Relaxed surfaces of CaCdFeGaO5 (P212121)

Miller indices refer to the conventional cell with roughly a = 5.4 Å, b = 14.5 Å, c = 5.6 Å. A slab's termination, or an adsorbate's site, needn't be the most stable one. Unless it was free, the lattice is the bulk crystal's, which may come from another functional.

A (001) slab with O2H added as an adsorbate (Ca8Cd8Fe8Ga8HO42, net moment 1 μB), relaxed in r2SCAN+U with the first 20 atoms held:
75
Lattice="5.4387 0 0 0 14.4347 0 0 0 25.9395" pbc="T T F"
O 3.675 7.275 6.553
O 3.752 14.22 6.581
O 3.244 10.796 6.826
O 0.229 1.968 7.046
O 0.249 5.231 7.017
Cd 2.509 5.682 7.239
Ca 2.626 1.518 7.322
Ga 4.937 10.813 7.326
Cd 2.496 12.695 7.526
Fe 5.239 0.117 7.61
Fe 5.181 7.029 7.633
Ca 2.507 8.866 7.647
Ga 0.345 3.606 7.817
O 0.195 9.208 7.77
O 0.267 12.349 7.824
O 2.28 3.672 8.137
O 1.499 0.084 8.672
O 1.443 7.053 8.788
O 4.277 0.47 9.229
O 4.224 6.865 9.247
O 4.904 3.648 9.492
O 2.998 12.364 9.806
Ga 3.041 3.663 9.861
O 3.032 9.282 9.897
Cd 5.316 8.828 10.124
Ca 5.339 12.909 10.136
Fe 2.7 7.224 10.337
Fe 2.702 14.382 10.268
Cd 0.216 1.72 10.488
Ca 0.181 5.611 10.549
O 2.467 2.125 10.648
Ga 2.538 10.849 10.709
O 2.514 5.174 10.769
O 0.651 10.806 11.008
O 1.186 14.243 11.484
O 1.143 7.577 11.56
O 3.883 14.048 11.874
O 3.971 7.479 11.956
O 3.375 10.865 12.41
O 5.182 2.065 12.651
O 5.178 5.081 12.69
Ga 5.258 10.823 12.734
Ca 2.875 1.573 12.851
Cd 2.95 5.51 12.995
Fe 0.005 7.269 13.135
Fe 5.407 14.418 13.09
Ca 2.623 8.779 13.322
Cd 2.618 12.856 13.339
Ga 0.282 3.568 13.548
O 0.284 9.298 13.608
O 0.336 12.366 13.554
O 2.15 3.55 13.853
O 1.512 6.826 14.122
O 1.499 0.354 14.185
O 4.156 0.199 14.629
O 4.277 7.044 14.593
O 4.925 3.624 15.259
O 3.044 9.395 15.492
Ga 2.998 3.619 15.562
O 2.925 12.504 15.678
Fe 2.448 0.215 15.806
Ca 5.23 12.831 15.806
Cd 5.218 9.036 15.941
Fe 2.687 7.162 15.984
Ca 0.135 5.75 16.075
Ga 2.248 10.876 16.089
Cd 5.2 1.603 16.189
O 2.517 5.223 16.216
O 2.957 2.01 16.395
O 0.573 10.924 16.622
O 1.15 7.612 16.816
O 0.929 0.016 16.877
O 3.966 7.57 17.429
O 4.71 6.602 18.186
H 0.144 7.08 18.17

A (001) slab with O2H added as an adsorbate (Ca8Cd8Fe8Ga8HO42, net moment 1 μB), relaxed in r2SCAN+U with the first 20 atoms held:
75
Lattice="5.4387 0 0 0 14.4347 0 0 0 25.9395" pbc="T T F"
O 3.675 7.275 6.553
O 3.752 14.22 6.581
O 3.244 10.796 6.826
O 0.229 1.968 7.046
O 0.249 5.231 7.017
Cd 2.509 5.682 7.239
Ca 2.626 1.518 7.322
Ga 4.937 10.813 7.326
Cd 2.496 12.695 7.526
Fe 5.239 0.117 7.61
Fe 5.181 7.029 7.633
Ca 2.507 8.866 7.647
Ga 0.345 3.606 7.817
O 0.195 9.208 7.77
O 0.267 12.349 7.824
O 2.28 3.672 8.137
O 1.499 0.084 8.672
O 1.443 7.053 8.788
O 4.277 0.47 9.229
O 4.224 6.865 9.247
O 4.908 3.64 9.5
O 2.993 12.38 9.804
Ga 3.042 3.645 9.852
O 3.055 9.294 9.899
Cd 5.339 8.81 10.115
Ca 5.337 12.907 10.14
Fe 2.697 14.395 10.262
Fe 2.705 7.238 10.358
Cd 0.201 1.723 10.517
Ca 0.189 5.624 10.546
O 2.465 2.109 10.649
Ga 2.542 10.86 10.694
O 2.508 5.142 10.761
O 0.66 10.796 11.031
O 1.157 7.567 11.545
O 1.181 14.243 11.501
O 3.887 14.062 11.873
O 3.895 7.412 11.979
O 3.377 10.892 12.396
O 5.165 2.109 12.69
O 5.244 5.141 12.75
Ga 5.244 10.795 12.748
Ca 2.862 1.569 12.856
Cd 2.954 5.467 12.938
Fe 5.396 14.407 13.101
Fe 5.426 7.226 13.176
Ca 2.567 8.819 13.232
Cd 2.606 12.865 13.325
Ga 0.276 3.6 13.61
O 0.217 9.23 13.604
O 0.34 12.331 13.578
O 2.153 3.547 13.87
O 1.478 0.364 14.196
O 1.692 6.85 14.21
O 4.139 0.16 14.618
O 4.308 6.898 14.85
O 4.901 3.644 15.321
O 3.074 9.481 15.356
Ga 2.963 3.575 15.587
O 2.873 12.528 15.706
Fe 2.412 0.168 15.818
Fe 2.673 6.999 15.778
Ca 5.188 12.78 15.821
Cd 5.174 8.952 15.938
Ga 2.214 10.871 16.03
Cd 5.177 1.565 16.161
O 2.383 5.094 16.348
O 2.948 1.956 16.404
Ca 0.079 5.668 16.434
O 0.547 10.838 16.599
O 1.307 7.547 16.764
O 0.882 14.41 16.881
O 3.892 7.326 17.246
H 2.348 7.69 18.216
O 3.263 7.464 18.52

A (001) slab with OH added as an adsorbate (Ca8Cd8Fe8Ga8HO41, net moment 3 μB), relaxed in r2SCAN+U with the first 20 atoms held:
74
Lattice="5.4387 0 0 0 14.4347 0 0 0 25.9395" pbc="T T F"
O 3.675 7.275 6.553
O 3.752 14.22 6.581
O 3.244 10.796 6.826
O 0.229 1.968 7.046
O 0.249 5.231 7.017
Cd 2.509 5.682 7.239
Ca 2.626 1.518 7.322
Ga 4.937 10.813 7.326
Cd 2.496 12.695 7.526
Fe 5.239 0.117 7.61
Fe 5.181 7.029 7.633
Ca 2.507 8.866 7.647
Ga 0.345 3.606 7.817
O 0.195 9.208 7.77
O 0.267 12.349 7.824
O 2.28 3.672 8.137
O 1.499 0.084 8.672
O 1.443 7.053 8.788
O 4.277 0.47 9.229
O 4.224 6.865 9.247
O 4.906 3.644 9.501
O 2.996 12.385 9.823
Ga 3.037 3.645 9.856
O 3.051 9.298 9.873
Cd 5.328 8.813 10.116
Ca 5.347 12.912 10.136
Fe 2.691 7.243 10.345
Fe 2.711 14.407 10.273
Cd 0.221 1.724 10.488
Ca 0.163 5.632 10.574
O 2.482 2.1 10.662
O 2.483 5.144 10.747
Ga 2.53 10.846 10.683
O 0.648 10.817 11.017
O 1.15 7.585 11.536
O 1.206 14.233 11.522
O 3.909 14.071 11.896
O 3.888 7.425 11.963
O 3.357 10.84 12.39
O 5.225 2.057 12.649
Ga 5.229 10.822 12.735
O 5.17 5.119 12.787
Ca 2.872 1.561 12.906
Cd 2.913 5.504 12.923
Fe 5.43 14.401 13.109
Fe 5.408 7.27 13.18
Cd 2.561 12.827 13.228
Ca 2.589 8.783 13.277
Ga 0.266 3.557 13.567
O 0.257 9.281 13.596
O 0.269 12.37 13.564
O 2.139 3.595 13.818
O 1.584 6.803 14.183
O 1.579 0.243 14.271
O 4.214 0.383 14.658
O 4.285 7.074 14.857
O 4.89 3.508 15.293
Ga 2.983 3.568 15.531
O 3.07 9.404 15.514
O 3.002 12.511 15.458
Fe 2.693 0.112 15.814
Fe 2.588 7.088 15.802
Cd 5.271 8.998 15.905
Ca 5.265 12.881 15.879
Ga 2.278 10.933 15.99
Ca 0.153 5.653 16.084
Cd 0.154 1.511 16.151
O 2.381 1.997 16.206
O 2.62 5.165 16.316
O 0.61 10.92 16.559
O 1.124 7.498 16.832
O 1.407 14.19 16.886
O 4.056 0.072 17.18
H 3.595 0.242 18.007

A (001) slab with OH added as an adsorbate (Ca8Cd8Fe8Ga8HO41, net moment 3 μB), relaxed in r2SCAN+U with the first 20 atoms held:
74
Lattice="5.4387 0 0 0 14.4347 0 0 0 25.9395" pbc="T T F"
O 3.675 7.275 6.553
O 3.752 14.22 6.581
O 3.244 10.796 6.826
O 0.229 1.968 7.046
O 0.249 5.231 7.017
Cd 2.509 5.682 7.239
Ca 2.626 1.518 7.322
Ga 4.937 10.813 7.326
Cd 2.496 12.695 7.526
Fe 5.239 0.117 7.61
Fe 5.181 7.029 7.633
Ca 2.507 8.866 7.647
Ga 0.345 3.606 7.817
O 0.195 9.208 7.77
O 0.267 12.349 7.824
O 2.28 3.672 8.137
O 1.499 0.084 8.672
O 1.443 7.053 8.788
O 4.277 0.47 9.229
O 4.224 6.865 9.247
O 4.906 3.645 9.502
O 2.999 12.383 9.83
Ga 3.036 3.647 9.857
O 3.051 9.302 9.867
Cd 5.326 8.818 10.112
Ca 5.349 12.91 10.133
Fe 2.688 7.25 10.34
Fe 2.713 14.404 10.276
Cd 0.227 1.721 10.483
Ca 0.158 5.632 10.579
O 2.484 2.101 10.665
O 2.477 5.144 10.749
Ga 2.534 10.843 10.694
O 0.65 10.821 11.019
O 1.151 7.59 11.537
O 1.209 14.223 11.523
O 3.887 7.435 11.939
O 3.912 14.074 11.901
O 3.362 10.83 12.402
O 5.243 2.054 12.644
Ga 5.239 10.829 12.736
O 5.154 5.112 12.795
Ca 2.886 1.572 12.908
Cd 2.907 5.521 12.923
Fe 5.438 14.404 13.11
Fe 5.404 7.302 13.156
Cd 2.563 12.829 13.228
Ca 2.619 8.766 13.325
Ga 0.285 3.555 13.563
O 0.279 9.296 13.604
O 0.271 12.376 13.573
O 2.154 3.612 13.844
O 1.524 6.76 14.196
O 1.587 0.261 14.269
O 4.218 0.382 14.664
O 4.184 7.181 14.759
O 4.921 3.472 15.281
Ga 3.013 3.566 15.542
O 2.983 12.514 15.46
O 3.018 9.404 15.578
Fe 2.692 0.118 15.816
Fe 2.505 7.07 15.812
Cd 5.231 9.01 15.909
Ca 5.243 12.89 15.886
Ca 5.324 5.691 16.016
Ga 2.242 10.95 16.011
Cd 0.162 1.511 16.163
O 2.394 2.014 16.231
O 2.933 5.216 16.323
O 0.57 10.926 16.572
O 1.013 7.426 16.819
O 1.403 14.195 16.883
O 4.051 0.07 17.188
H 3.593 0.248 18.015

A (001) slab with OH added as an adsorbate (Ca8Cd8Fe8Ga8HO41, net moment 1 μB), relaxed in r2SCAN+U with the first 20 atoms held:
74
Lattice="5.4387 0 0 0 14.4347 0 0 0 25.9395" pbc="T T F"
O 3.675 7.275 6.553
O 3.752 14.22 6.581
O 3.244 10.796 6.826
O 0.229 1.968 7.046
O 0.249 5.231 7.017
Cd 2.509 5.682 7.239
Ca 2.626 1.518 7.322
Ga 4.937 10.813 7.326
Cd 2.496 12.695 7.526
Fe 5.239 0.117 7.61
Fe 5.181 7.029 7.633
Ca 2.507 8.866 7.647
Ga 0.345 3.606 7.817
O 0.195 9.208 7.77
O 0.267 12.349 7.824
O 2.28 3.672 8.137
O 1.499 0.084 8.672
O 1.443 7.053 8.788
O 4.277 0.47 9.229
O 4.224 6.865 9.247
O 4.905 3.639 9.497
O 3.057 9.319 9.849
Ga 3.038 3.646 9.858
O 2.99 12.416 9.856
Cd 5.322 8.813 10.124
Ca 5.343 12.899 10.149
Fe 2.702 -0.001 10.259
Fe 2.692 7.252 10.338
Cd 0.212 1.739 10.511
Ca 0.166 5.639 10.572
O 2.497 2.082 10.66
Ga 2.536 10.847 10.691
O 2.479 5.134 10.753
O 0.654 10.816 11.008
O 1.166 7.596 11.535
O 1.188 14.225 11.54
O 3.901 7.443 11.913
O 3.993 14.068 11.94
O 3.377 10.818 12.384
O 5.235 2.12 12.636
Ga 5.251 10.815 12.737
O 5.172 5.134 12.766
Ca 2.945 1.609 12.919
Cd 2.923 5.541 12.926
Fe 0.035 14.383 13.126
Fe 5.4 7.269 13.169
Ca 2.602 8.746 13.281
Cd 2.611 12.803 13.267
Ga 0.299 3.596 13.586
O 0.27 9.283 13.611
O 0.301 12.344 13.582
O 2.17 3.632 13.859
O 1.549 0.278 14.132
O 1.53 6.767 14.197
O 4.326 0.23 14.49
O 4.184 7.137 14.735
O 4.954 3.563 15.292
O 2.825 12.349 15.43
Ga 3.013 3.696 15.549
O 2.903 9.26 15.589
Fe 2.461 7.149 15.823
Cd 5.135 8.962 15.905
Fe 2.366 0.156 15.953
Ga 2.1 10.817 15.986
Ca 5.039 12.802 15.971
Ca 5.291 5.713 16.121
O 2.816 2.058 16.252
Cd 5.004 1.531 16.372
O 2.904 5.299 16.386
O 0.455 10.847 16.618
O 0.866 0.001 16.927
O 0.963 7.447 16.853
O 3.68 14.102 17.329
H 3.23 14.167 18.174

A (001) slab with OH added as an adsorbate (Ca8Cd8Fe8Ga8HO41, net moment 1 μB), relaxed in r2SCAN+U with the first 20 atoms held:
74
Lattice="5.4387 0 0 0 14.4347 0 0 0 25.9395" pbc="T T F"
O 3.675 7.275 6.553
O 3.752 14.22 6.581
O 3.244 10.796 6.826
O 0.229 1.968 7.046
O 0.249 5.231 7.017
Cd 2.509 5.682 7.239
Ca 2.626 1.518 7.322
Ga 4.937 10.813 7.326
Cd 2.496 12.695 7.526
Fe 5.239 0.117 7.61
Fe 5.181 7.029 7.633
Ca 2.507 8.866 7.647
Ga 0.345 3.606 7.817
O 0.195 9.208 7.77
O 0.267 12.349 7.824
O 2.28 3.672 8.137
O 1.499 0.084 8.672
O 1.443 7.053 8.788
O 4.277 0.47 9.229
O 4.224 6.865 9.247
O 4.907 3.642 9.504
O 2.998 12.395 9.833
Ga 3.037 3.655 9.858
O 3.054 9.31 9.858
Cd 5.324 8.819 10.123
Ca 5.35 12.91 10.134
Fe 2.694 7.25 10.336
Fe 2.707 14.405 10.274
Cd 0.213 1.727 10.503
Ca 0.168 5.639 10.571
O 2.479 2.107 10.664
Ga 2.54 10.847 10.693
O 2.483 5.144 10.761
O 0.658 10.829 11.024
O 1.171 7.604 11.542
O 1.198 14.239 11.535
O 3.914 7.439 11.91
O 3.894 14.082 11.913
O 3.377 10.824 12.39
O 5.236 2.052 12.686
Ga 5.246 10.839 12.74
O 5.176 5.095 12.758
Ca 2.887 1.599 12.888
Cd 2.931 5.536 12.937
Fe 5.418 14.397 13.112
Fe 5.413 7.285 13.158
Ca 2.617 8.743 13.28
Cd 2.576 12.818 13.269
Ga 0.307 3.569 13.583
O 0.289 9.316 13.624
O 0.27 12.404 13.569
O 2.18 3.613 13.885
O 1.527 6.761 14.201
O 1.551 0.35 14.279
O 4.132 0.279 14.694
O 4.19 7.139 14.695
O 4.979 3.544 15.298
O 2.933 12.244 15.384
Ga 3.035 3.69 15.572
O 2.928 9.204 15.625
Fe 2.556 0.243 15.821
Fe 2.475 7.151 15.823
Cd 5.157 8.963 15.904
Ca 5.123 12.801 15.895
Ga 2.148 10.775 15.998
Ca 5.313 5.723 16.067
Cd 5.172 1.551 16.305
O 2.819 2.121 16.403
O 2.954 5.315 16.371
O 0.497 10.857 16.61
O 1.138 14.424 16.83
O 0.966 7.441 16.85
O 3.781 14.173 17.247
H 3.255 14.224 18.05

A (001) slab with OH added as an adsorbate (Ca8Cd8Fe8Ga8HO41, net moment 1 μB), relaxed in r2SCAN+U with the first 20 atoms held:
74
Lattice="5.4387 0 0 0 14.4347 0 0 0 25.9395" pbc="T T F"
O 3.675 7.275 6.553
O 3.752 14.22 6.581
O 3.244 10.796 6.826
O 0.229 1.968 7.046
O 0.249 5.231 7.017
Cd 2.509 5.682 7.239
Ca 2.626 1.518 7.322
Ga 4.937 10.813 7.326
Cd 2.496 12.695 7.526
Fe 5.239 0.117 7.61
Fe 5.181 7.029 7.633
Ca 2.507 8.866 7.647
Ga 0.345 3.606 7.817
O 0.195 9.208 7.77
O 0.267 12.349 7.824
O 2.28 3.672 8.137
O 1.499 0.084 8.672
O 1.443 7.053 8.788
O 4.277 0.47 9.229
O 4.224 6.865 9.247
O 4.906 3.644 9.502
O 3 12.393 9.838
Ga 3.036 3.655 9.858
O 3.053 9.312 9.856
Cd 5.323 8.818 10.119
Ca 5.353 12.909 10.128
Fe 2.691 7.249 10.336
Fe 2.713 14.405 10.28
Cd 0.226 1.73 10.485
Ca 0.161 5.639 10.577
O 2.489 2.105 10.667
Ga 2.539 10.844 10.694
O 2.478 5.146 10.755
O 0.656 10.828 11.022
O 1.164 7.6 11.54
O 1.198 14.237 11.521
O 3.903 7.446 11.91
O 3.895 14.079 11.928
O 3.374 10.817 12.397
O 5.252 2.043 12.664
Ga 5.247 10.834 12.739
O 5.148 5.1 12.77
Ca 2.892 1.604 12.903
Cd 2.91 5.537 12.938
Fe 0.001 14.403 13.097
Fe 5.402 7.296 13.156
Ca 2.618 8.738 13.3
Cd 2.587 12.796 13.274
Ga 0.266 3.564 13.577
O 0.284 9.31 13.619
O 0.279 12.397 13.563
O 2.133 3.631 13.861
O 1.513 6.767 14.204
O 1.606 0.264 14.278
O 4.219 0.392 14.706
O 4.172 7.149 14.692
O 4.867 3.488 15.279
O 3.046 12.28 15.422
Ga 2.961 3.656 15.581
O 2.952 9.221 15.645
Fe 2.675 0.212 15.821
Fe 2.47 7.137 15.832
Cd 5.188 8.977 15.906
Ca 5.229 12.836 15.882
Ca 5.292 5.702 16.021
Ga 2.222 10.815 16.022
Cd 0.128 1.561 16.214
O 2.307 2.16 16.321
O 2.941 5.303 16.357
O 0.553 10.876 16.586
O 0.948 7.418 16.842
O 1.375 14.201 16.869
O 4.033 0.053 17.203
H 3.582 0.094 18.052

A (001) slab with O added as an adsorbate (Ca8Cd8Fe8Ga8O41, net moment 2 μB), relaxed in r2SCAN+U with the first 20 atoms held:
73
Lattice="5.4387 0 0 0 14.4347 0 0 0 25.9395" pbc="T T F"
O 3.675 7.275 6.553
O 3.752 14.22 6.581
O 3.244 10.796 6.826
O 0.229 1.968 7.046
O 0.249 5.231 7.017
Cd 2.509 5.682 7.239
Ca 2.626 1.518 7.322
Ga 4.937 10.813 7.326
Cd 2.496 12.695 7.526
Fe 5.239 0.117 7.61
Fe 5.181 7.029 7.633
Ca 2.507 8.866 7.647
Ga 0.345 3.606 7.817
O 0.195 9.208 7.77
O 0.267 12.349 7.824
O 2.28 3.672 8.137
O 1.499 0.084 8.672
O 1.443 7.053 8.788
O 4.277 0.47 9.229
O 4.224 6.865 9.247
O 4.905 3.645 9.501
O 2.994 12.379 9.823
Ga 3.036 3.643 9.857
O 3.05 9.3 9.876
Cd 5.328 8.814 10.113
Ca 5.351 12.912 10.141
Fe 2.689 7.249 10.345
Fe 2.715 14.402 10.271
Cd 0.223 1.722 10.481
Ca 0.158 5.632 10.577
O 2.483 2.099 10.664
O 2.477 5.142 10.747
Ga 2.533 10.845 10.697
O 0.647 10.815 11.018
O 1.147 7.584 11.54
O 1.219 14.234 11.533
O 3.915 14.059 11.878
O 3.883 7.427 11.957
O 3.356 10.84 12.406
O 5.241 2.055 12.641
Ga 5.234 10.818 12.734
O 5.156 5.106 12.791
Ca 2.847 1.536 12.911
Cd 2.907 5.505 12.917
Fe 5.431 14.41 13.103
Fe 5.402 7.282 13.172
Ca 2.608 8.775 13.321
Cd 2.572 12.845 13.254
Ga 0.282 3.552 13.562
O 0.268 9.283 13.602
O 0.276 12.368 13.558
O 2.153 3.591 13.846
O 1.546 6.755 14.189
O 1.54 0.229 14.33
O 4.157 0.393 14.578
O 4.222 7.14 14.811
O 4.922 3.474 15.29
Ga 3.019 3.559 15.535
O 2.994 12.537 15.502
O 3.055 9.437 15.554
Fe 2.529 7.041 15.802
Ca 5.274 12.897 15.846
Fe 2.743 0.134 15.927
Cd 5.252 9.011 15.917
Ga 2.266 10.954 16.045
Cd 0.128 1.485 16.143
Ca 5.372 5.672 16.093
O 2.369 2.001 16.227
O 2.868 5.182 16.346
O 0.587 10.934 16.567
O 1.054 7.44 16.815
O 1.404 14.193 16.921
O 4.031 0.096 17.067

A (001) slab with O added as an adsorbate (Ca8Cd8Fe8Ga8O41, net moment 2 μB), relaxed in r2SCAN+U with the first 20 atoms held:
73
Lattice="5.4387 0 0 0 14.4347 0 0 0 25.9395" pbc="T T F"
O 3.675 7.275 6.553
O 3.752 14.22 6.581
O 3.244 10.796 6.826
O 0.229 1.968 7.046
O 0.249 5.231 7.017
Cd 2.509 5.682 7.239
Ca 2.626 1.518 7.322
Ga 4.937 10.813 7.326
Cd 2.496 12.695 7.526
Fe 5.239 0.117 7.61
Fe 5.181 7.029 7.633
Ca 2.507 8.866 7.647
Ga 0.345 3.606 7.817
O 0.195 9.208 7.77
O 0.267 12.349 7.824
O 2.28 3.672 8.137
O 1.499 0.084 8.672
O 1.443 7.053 8.788
O 4.277 0.47 9.229
O 4.224 6.865 9.247
O 4.906 3.642 9.502
O 3.003 12.398 9.842
Ga 3.036 3.657 9.858
O 3.053 9.316 9.852
Cd 5.321 8.816 10.12
Ca 5.356 12.905 10.122
Fe 2.69 7.252 10.337
Fe 2.715 14.406 10.281
Cd 0.222 1.734 10.489
Ca 0.163 5.64 10.575
O 2.487 2.106 10.668
Ga 2.539 10.845 10.695
O 2.477 5.148 10.754
O 0.655 10.829 11.018
O 1.163 7.601 11.539
O 1.196 14.238 11.513
O 3.902 7.454 11.907
O 3.889 14.088 11.946
O 3.372 10.817 12.395
O 5.245 2.035 12.675
Ga 5.246 10.831 12.735
O 5.136 5.095 12.757
Ca 2.884 1.615 12.902
Cd 2.904 5.544 12.936
Fe 0.021 14.397 13.087
Fe 5.396 7.293 13.158
Ca 2.614 8.737 13.303
Cd 2.599 12.787 13.3
Ga 0.252 3.567 13.579
O 0.279 9.311 13.619
O 0.274 12.398 13.556
O 2.119 3.639 13.851
O 1.505 6.769 14.2
O 1.604 0.259 14.274
O 4.199 0.398 14.733
O 4.164 7.139 14.688
O 4.841 3.496 15.276
O 3.037 12.241 15.427
Ga 2.937 3.67 15.573
O 2.937 9.196 15.654
Fe 2.623 0.232 15.848
Fe 2.449 7.135 15.834
Cd 5.167 8.967 15.909
Ca 5.218 12.802 15.876
Ca 5.264 5.702 16.048
Ga 2.21 10.789 16.045
Cd 0.114 1.596 16.265
O 2.249 2.186 16.303
O 2.921 5.306 16.363
O 0.54 10.853 16.598
O 0.929 7.413 16.845
O 1.331 14.191 16.878
O 4.037 0.118 17.039

A (001) slab with O added as an adsorbate (Ca8Cd8Fe8Ga8O41, net moment 2 μB), relaxed in r2SCAN+U with the first 20 atoms held:
73
Lattice="5.4387 0 0 0 14.4347 0 0 0 25.9395" pbc="T T F"
O 3.675 7.275 6.553
O 3.752 14.22 6.581
O 3.244 10.796 6.826
O 0.229 1.968 7.046
O 0.249 5.231 7.017
Cd 2.509 5.682 7.239
Ca 2.626 1.518 7.322
Ga 4.937 10.813 7.326
Cd 2.496 12.695 7.526
Fe 5.239 0.117 7.61
Fe 5.181 7.029 7.633
Ca 2.507 8.866 7.647
Ga 0.345 3.606 7.817
O 0.195 9.208 7.77
O 0.267 12.349 7.824
O 2.28 3.672 8.137
O 1.499 0.084 8.672
O 1.443 7.053 8.788
O 4.277 0.47 9.229
O 4.224 6.865 9.247
O 4.91 3.643 9.499
Ga 3.044 3.627 9.847
O 3.002 12.377 9.79
O 3.03 9.278 9.903
Cd 5.324 8.837 10.109
Ca 5.353 12.929 10.157
Fe 2.682 7.228 10.326
Fe 2.721 14.391 10.291
Cd 0.224 1.701 10.501
Ca 0.168 5.606 10.555
O 2.482 2.104 10.66
O 2.49 5.148 10.717
Ga 2.537 10.869 10.682
O 0.656 10.795 11.035
O 1.12 7.549 11.546
O 1.217 14.253 11.528
O 3.928 14.036 11.877
O 3.845 7.395 11.996
O 3.369 10.851 12.367
O 5.194 2.091 12.637
O 5.2 5.159 12.8
Ga 5.215 10.855 12.756
Ca 2.875 1.536 12.895
Cd 2.907 5.453 12.882
Ca 2.49 8.821 13.142
Fe 5.362 7.234 13.162
Fe 0.019 14.391 13.156
Cd 2.642 12.86 13.38
Ga 0.234 3.554 13.587
O 0.181 9.246 13.57
O 0.341 12.36 13.593
O 2.113 3.615 13.793
O 1.663 6.828 14.182
O 1.579 0.296 14.305
O 4.167 0.332 14.571
O 4.318 6.981 14.974
O 4.818 3.558 15.288
O 3.218 11.975 15.343
O 2.915 9.07 15.438
Ga 2.929 3.663 15.514
Fe 2.589 7.154 15.716
Cd 5.173 8.973 15.81
Fe 2.734 0.303 15.923
Ga 2.22 10.684 15.964
Ca 5.22 12.836 15.988
O 2.553 5.319 16.237
Ca 0.207 5.566 16.156
Cd 0.116 1.47 16.287
O 2.201 2.251 16.32
O 0.583 10.758 16.596
O 1.244 7.493 16.737
O 1.437 14.099 16.878
O 4.032 0.132 17.103

A (001) slab with O added as an adsorbate (Ca8Cd8Fe8Ga8O41), relaxed in r2SCAN+U with the first 20 atoms held:
73
Lattice="5.4387 0 0 0 14.4347 0 0 0 25.9395" pbc="T T F"
O 3.675 7.275 6.553
O 3.752 14.22 6.581
O 3.244 10.796 6.826
O 0.229 1.968 7.046
O 0.249 5.231 7.017
Cd 2.509 5.682 7.239
Ca 2.626 1.518 7.322
Ga 4.937 10.813 7.326
Cd 2.496 12.695 7.526
Fe 5.239 0.117 7.61
Fe 5.181 7.029 7.633
Ca 2.507 8.866 7.647
Ga 0.345 3.606 7.817
O 0.195 9.208 7.77
O 0.267 12.349 7.824
O 2.28 3.672 8.137
O 1.499 0.084 8.672
O 1.443 7.053 8.788
O 4.277 0.47 9.229
O 4.224 6.865 9.247
O 4.907 3.641 9.497
O 3.001 12.376 9.8
Ga 3.042 3.631 9.851
O 3.035 9.286 9.895
Cd 5.32 8.842 10.106
Ca 5.356 12.924 10.155
Fe 2.686 7.237 10.328
Fe 2.722 14.388 10.294
Cd 0.223 1.704 10.502
Ca 0.17 5.608 10.54
O 2.483 2.108 10.67
O 2.483 5.149 10.719
Ga 2.539 10.866 10.694
O 0.658 10.799 11.042
O 1.12 7.573 11.53
O 1.215 14.252 11.528
O 3.926 14.037 11.884
O 3.844 7.404 11.994
O 3.375 10.839 12.38
O 5.209 2.081 12.649
O 5.173 5.139 12.773
Ga 5.226 10.852 12.764
Ca 2.879 1.544 12.904
Cd 2.893 5.473 12.883
Fe 5.396 7.218 13.137
Ca 2.518 8.809 13.183
Fe 0.026 14.388 13.151
Cd 2.648 12.856 13.392
Ga 0.235 3.56 13.585
O 0.197 9.251 13.592
O 0.35 12.361 13.6
O 2.112 3.637 13.837
O 1.578 6.81 14.169
O 1.582 0.304 14.315
O 4.167 0.313 14.574
O 4.281 6.981 14.954
O 4.821 3.54 15.287
O 3.246 11.916 15.331
Ga 2.937 3.654 15.547
O 2.933 9.03 15.577
Fe 2.583 7.118 15.765
Cd 5.203 8.956 15.821
Fe 2.743 0.299 15.928
Ga 2.238 10.676 16.031
Ca 5.224 12.82 15.987
Ca 0.093 5.563 16.186
Cd 0.129 1.454 16.277
O 2.681 5.314 16.346
O 2.208 2.244 16.353
O 0.591 10.749 16.627
O 1.182 7.431 16.775
O 1.452 14.066 16.872
O 4.042 0.121 17.102

A (001) slab with O added as an adsorbate (Ca8Cd8Fe8Ga8O41), relaxed in r2SCAN+U with the first 20 atoms held:
73
Lattice="5.4387 0 0 0 14.4347 0 0 0 25.9395" pbc="T T F"
O 3.675 7.275 6.553
O 3.752 14.22 6.581
O 3.244 10.796 6.826
O 0.229 1.968 7.046
O 0.249 5.231 7.017
Cd 2.509 5.682 7.239
Ca 2.626 1.518 7.322
Ga 4.937 10.813 7.326
Cd 2.496 12.695 7.526
Fe 5.239 0.117 7.61
Fe 5.181 7.029 7.633
Ca 2.507 8.866 7.647
Ga 0.345 3.606 7.817
O 0.195 9.208 7.77
O 0.267 12.349 7.824
O 2.28 3.672 8.137
O 1.499 0.084 8.672
O 1.443 7.053 8.788
O 4.277 0.47 9.229
O 4.224 6.865 9.247
O 4.909 3.641 9.5
O 3.002 12.384 9.819
Ga 3.042 3.637 9.851
O 3.041 9.295 9.881
Cd 5.321 8.832 10.112
Ca 5.356 12.92 10.146
Fe 2.686 7.242 10.328
Fe 2.72 14.397 10.294
Cd 0.226 1.713 10.497
Ca 0.168 5.618 10.551
O 2.49 2.106 10.671
O 2.481 5.146 10.725
Ga 2.538 10.858 10.694
O 0.656 10.811 11.034
O 1.137 7.58 11.534
O 1.21 14.246 11.527
O 3.92 14.059 11.907
O 3.866 7.415 11.958
O 3.372 10.827 12.387
O 5.237 2.076 12.654
O 5.168 5.126 12.771
Ga 5.233 10.845 12.756
Ca 2.89 1.576 12.908
Cd 2.905 5.489 12.888
Fe 5.394 7.233 13.146
Fe 0.023 14.397 13.139
Ca 2.555 8.78 13.218
Cd 2.623 12.83 13.342
Ga 0.248 3.566 13.595
O 0.228 9.267 13.597
O 0.313 12.374 13.591
O 2.122 3.651 13.853
O 1.567 6.788 14.169
O 1.613 0.27 14.298
O 4.203 0.375 14.621
O 4.247 7.049 14.84
O 4.835 3.512 15.291
O 3.157 12.047 15.362
Ga 2.937 3.661 15.569
O 2.924 9.087 15.607
Fe 2.532 7.113 15.762
Cd 5.193 8.951 15.841
Fe 2.725 0.279 15.896
Ga 2.22 10.718 16.022
Ca 5.211 12.814 15.96
Ca 5.325 5.604 16.189
Cd 0.107 1.487 16.281
O 2.21 2.225 16.328
O 2.882 5.322 16.382
O 0.563 10.779 16.606
O 1.088 7.386 16.784
O 1.412 14.119 16.872
O 4.011 0.105 17.098
